Relaxed structures: Ni6SiS2

One point defect at a time was put into Ni6SiS2: Ni-on-Si antisite; B interstitial. The perfect cell has 36 atoms. Its lattice was held, and the atoms relaxed.

Ni6SiS2 (I4mm), relaxed in r2SCAN:
{"group": "I4mm", "cell": {"a": 3.483, "c": 17.711}, "sites": [["Ni", "2a", 0, 0, 0.0002], ["Ni", "2a", 0, 0, 0.2922], ["Ni", "4b", 0, 0.5, 0.0976], ["Ni", "4b", 0, 0.5, 0.4025], ["S", "2a", 0, 0, 0.1727], ["S", "2a", 0, 0, 0.8192], ["Si", "2a", 0, 0, 0.4984]]}

A neutral Ni-on-Si antisite in Ni6SiS2 (I4mm), 36-atom cell, spin-polarized, relaxed in r2SCAN:
36
Lattice="-6.9656 0 0 0 6.9656 0 1.7414 1.7414 -8.8556" pbc="T T T"
Ni -1.765 1.773 -8.851
Ni -5.193 5.201 -8.851
Ni -5.197 1.769 -8.839
Ni -3.479 1.745 -7.103
Ni -0.002 1.755 -7.119
Ni -5.22 3.487 -7.103
Ni -1.745 3.486 -7.103
Ni -3.48 5.22 -7.103
Ni -0.001 5.215 -7.124
Ni -5.211 6.963 -7.119
Ni -1.751 6.965 -7.124
S -5.229 1.736 -5.805
S -1.735 1.736 -5.796
S -5.23 5.231 -5.796
S -1.733 5.233 -5.796
Ni -1.683 1.624 -3.682
Ni -5.31 1.656 -3.695
Ni -5.341 5.283 -3.682
Ni -1.68 5.286 -3.676
S -3.472 3.494 -3.2
S 0.008 3.487 -3.207
S -3.478 6.974 -3.207
S -0.001 6.964 -3.212
Ni -3.485 1.746 -1.768
Ni -5.219 3.48 -1.768
Ni -1.734 3.467 -1.775
Ni -3.498 5.231 -1.775
Ni 0.011 1.745 -1.721
Ni 0.012 5.228 -1.702
Ni -5.221 6.977 -1.721
Ni -1.737 6.978 -1.702
Si -5.219 1.747 -0.017
Si -1.741 1.752 -0.023
Ni -3.508 3.457 -0.006
Si -5.214 5.225 -0.023
Ni -1.746 5.22 -0.028

A neutral Ni-on-Si antisite in Ni6SiS2 (I4mm), 36-atom cell, spin-polarized, relaxed in PBEsol:
36
Lattice="-6.9342 0 0 0 6.9342 0 1.7335 1.7335 -8.8088" pbc="T T T"
Ni -5.182 1.752 -8.785
Ni -1.75 1.764 -8.806
Ni -5.17 5.184 -8.806
Ni -0.002 1.727 -7.071
Ni 0 5.205 -7.076
Ni -5.207 6.933 -7.071
Ni -1.73 6.934 -7.076
Ni -3.464 1.731 -7.041
Ni -5.203 3.47 -7.041
Ni -1.728 3.47 -7.046
Ni -3.464 5.206 -7.046
S -5.207 1.727 -5.756
S -1.725 5.209 -5.753
S -1.726 1.728 -5.749
S -5.206 5.209 -5.749
Ni -5.314 1.62 -3.668
Ni -1.634 1.636 -3.652
Ni -5.298 5.3 -3.652
Ni -1.649 5.285 -3.658
S -3.454 3.48 -3.211
S -0.002 3.463 -3.205
S -3.471 6.933 -3.205
S -0.005 6.929 -3.193
Ni -3.471 1.737 -1.802
Ni -5.197 3.463 -1.802
Ni -1.732 3.46 -1.782
Ni -3.474 5.202 -1.782
Ni 0.006 1.736 -1.712
Ni 0.008 5.199 -1.716
Ni -5.198 6.941 -1.712
Ni -1.735 6.942 -1.716
Si -5.196 1.738 -0.009
Si -1.737 1.742 -0.02
Ni -3.496 3.438 -0.017
Si -5.192 5.197 -0.02
Ni -1.743 5.191 -0.033

A neutral B interstitial in Ni6SiS2 (I4mm), 36-atom cell, relaxed in r2SCAN:
37
Lattice="-6.9656 0 0 0 6.9656 0 1.7414 1.7414 -8.8556" pbc="T T T"
Ni 1.724 1.757 -8.811
Si -0.013 3.468 -8.845
Ni -1.735 5.213 -8.811
Ni 1.735 5.207 -8.847
Ni -3.48 1.738 -7.156
Ni -1.744 6.966 -7.15
Ni -0.002 1.733 -7.115
Ni -5.217 3.488 -7.108
Ni -1.749 3.48 -7.119
Ni -3.488 5.227 -7.141
Ni 0.006 5.23 -7.114
Ni -5.22 6.959 -7.149
S -5.183 1.7 -5.817
S -1.782 1.704 -5.808
S -5.187 5.265 -5.801
S -1.776 5.26 -5.812
S 0.01 3.469 -4.335
Ni -5.441 1.963 -3.688
Ni -1.53 1.995 -3.684
Ni -5.482 5.01 -3.679
Ni -1.491 4.984 -3.686
S -3.477 3.479 -3.169
S -3.49 6.973 -3.15
S 0.005 6.962 -3.169
B -0.003 3.489 -2.503
Ni -3.484 1.735 -1.769
Ni -3.486 5.231 -1.774
Ni -5.217 6.964 -1.76
Ni -1.748 6.964 -1.784
Ni 0.001 1.7 -1.639
Ni -5.184 3.485 -1.628
Ni -1.783 3.486 -1.625
Ni 0.001 5.264 -1.614
Ni -3.467 0.009 -0.009
Si -5.21 1.726 -0.006
Si -5.205 5.24 -0.014
Si -1.759 5.24 -0.005

A neutral B interstitial in Ni6SiS2 (I4mm), 36-atom cell, relaxed in PBEsol:
37
Lattice="-6.9342 0 0 0 6.9342 0 1.7335 1.7335 -8.8088" pbc="T T T"
Ni 1.713 1.754 -8.762
Si -0.012 3.452 -8.796
Ni -5.199 5.178 -8.792
Ni -1.735 5.194 -8.762
Ni -3.463 1.73 -7.101
Ni -0.002 1.724 -7.056
Ni -1.74 3.464 -7.066
Ni -3.47 5.202 -7.072
Ni 0.006 5.206 -7.06
Ni -5.196 6.927 -7.091
Ni -1.736 6.934 -7.086
Ni -5.193 3.472 -7.046
S -5.158 1.691 -5.766
S -1.773 1.699 -5.756
S -1.762 5.231 -5.756
S -5.167 5.241 -5.747
S 0.022 3.44 -4.37
Ni -5.413 1.951 -3.658
Ni -1.531 2.018 -3.654
Ni -1.457 4.937 -3.655
Ni -5.495 4.995 -3.649
S -3.458 3.457 -3.17
S 0.01 6.927 -3.17
S -3.482 6.95 -3.165
B -0.009 3.478 -2.518
Ni -3.468 1.726 -1.781
Ni -3.47 5.209 -1.808
Ni -5.192 6.932 -1.775
Ni -1.742 6.933 -1.816
Ni -0.001 1.691 -1.649
Ni -5.159 3.471 -1.641
Ni -1.778 3.471 -1.617
Ni -0.001 5.243 -1.606
Ni -3.447 0.003 -0.012
Si -5.187 1.719 -0.005
Si -5.179 5.215 -0.012
Si -1.753 5.218 -0.002
